Relaxed crystal structures

CoSb2O3Br2 (P-1), relaxed in r2SCAN+U+rVV10:
{"group": "P-1", "cell": {"a": 5.279, "b": 8.001, "c": 7.849, "alpha": 88.51, "beta": 80.71, "gamma": 82.47}, "sites": [["Co", "2i", 0.0222, 0.2881, 0.4848], ["Sb", "2i", 0.3991, 0.9728, 0.7001], ["Sb", "2i", 0.4288, 0.5264, 0.7085], ["O", "2i", 0.2652, 0.4712, 0.4866], ["O", "2i", 0.2769, 0.7584, 0.6386], ["O", "2i", 0.2846, 0.0838, 0.4835], ["Br", "2i", 0.1515, 0.782, 0.2054], ["Br", "2i", 0.248, 0.2985, 0.131]]}

CoSb2O6 (P42/mnm), relaxed in r2SCAN+U+rVV10:
{"group": "P4_2/mnm", "cell": {"a": 4.655, "c": 9.318}, "sites": [["Co", "2a", 0, 0, 0], ["Sb", "4e", 0, 0, 0.3323], ["O", "4f", 0.3099, 0.3099, 0], ["O", "8j", 0.3013, 0.3013, 0.3269]]}
